Relaxed point defects in MgTi5N6 (C2/m)

Each is one defect in a periodic cell, named by the atoms that it adds and removes. Nearby atoms may have rearranged, and its site needn't be the most stable one. Unless it was free, the lattice is the bulk crystal's, which may come from another functional.

O in place of one N atom (Mg8N47OTi40), relaxed in PBEsol:
96
Lattice="10.3185 0 0.0001 -3.466 0 9.7292 -3.4262 -8.9216 -4.8646" pbc="T T T"
N 0.006 -8.919 -3.653
N 5.174 -8.915 -3.65
N -2.566 -7.42 -3.614
N 2.6 -7.425 -3.628
Ti 6.007 -7.494 -2.454
Ti -1.619 -5.915 -2.481
Ti -1.717 -8.914 -2.423
Ti 3.446 -8.918 -2.428
Ti 0.889 -7.468 -2.432
Ti 3.464 -5.916 -2.427
Ti 0.875 -4.454 -2.426
N -3.428 -8.913 -1.205
N -0.868 -7.419 -1.233
N 4.311 -7.421 -1.232
N 1.724 -5.956 -1.235
O 6.893 -5.937 -1.232
N -0.857 -4.465 -1.211
N 4.32 -4.463 -1.207
N 1.721 -2.962 -1.234
N 6.878 -2.971 -1.239
Ti 2.583 -7.443 -0.004
Ti 0 -5.943 0.003
Mg -2.58 -4.464 -0.005
Mg 2.575 -4.451 -0.001
Ti -0.004 -2.981 -0.004
Ti 5.163 -2.982 -0.007
Ti 2.582 -1.475 -0.004
Ti 7.746 -1.478 0.009
Mg 0.006 0 0
Mg 5.162 0 0.001
Ti -2.548 -7.493 0.061
Ti 5.097 -5.94 0.065
N -1.721 -8.921 1.21
N -4.295 -7.423 1.23
N 0.862 -7.426 1.241
N -1.722 -5.96 1.229
N 3.44 -5.949 1.235
N 0.854 -4.461 1.212
N 6.014 -4.465 1.202
N -1.72 -2.969 1.235
N 3.442 -2.962 1.238
N 0.864 -1.496 1.239
N 6.02 -1.495 1.238
Ti -3.451 -8.918 2.439
Ti -0.856 -7.456 2.441
Ti 4.301 -7.467 2.44
Ti -3.44 -5.921 2.432
Ti 1.739 -5.92 2.422
Ti -0.866 -4.458 2.429
Ti 4.297 -4.455 2.44
Ti 1.71 -3 2.433
Ti 6.872 -3.002 2.427
Ti -0.866 -1.463 2.436
Ti 4.295 -1.457 2.431
N -2.589 -7.426 3.628
N 2.567 -7.424 3.632
N -0.012 -5.958 3.626
N 5.149 -5.956 3.63
N -0.013 -2.967 3.628
N 5.149 -2.961 3.628
N 2.569 -1.493 3.623
N 7.726 -1.497 3.629
N -0.001 -8.918 3.658
N -2.58 -4.46 3.656
N 2.577 -4.457 3.656
N 5.157 -0.001 3.657
Ti -4.311 -7.444 4.862
Ti 0.845 -7.438 4.864
Ti -1.744 -5.942 4.882
Ti 3.428 -5.939 4.88
Mg 0.842 -4.468 4.855
Mg 6.009 -4.45 4.855
Ti -1.73 -2.981 4.861
Ti 3.431 -2.976 4.852
Ti 0.849 -1.494 4.864
Ti 6.008 -1.477 4.863
Mg -1.73 -0.001 4.866
Mg 3.437 -0.001 4.863
N -3.448 -5.949 6.095
N 1.716 -5.95 6.112
N -0.878 -4.458 6.075
N 4.281 -4.464 6.084
N -3.448 -2.962 6.101
N 1.705 -2.967 6.098
N -0.876 -1.495 6.103
N 4.291 -1.493 6.103
N 6.857 0.001 6.077
Ti 2.531 -4.384 7.251
Ti -0.035 -2.997 7.298
Ti 5.136 -3.002 7.295
Ti -2.601 -1.459 7.296
Ti 2.555 -1.442 7.295
Ti 5.141 0 7.302
N 0.832 -1.495 8.497
N 5.994 -1.494 8.492
N -1.738 -0.002 8.525
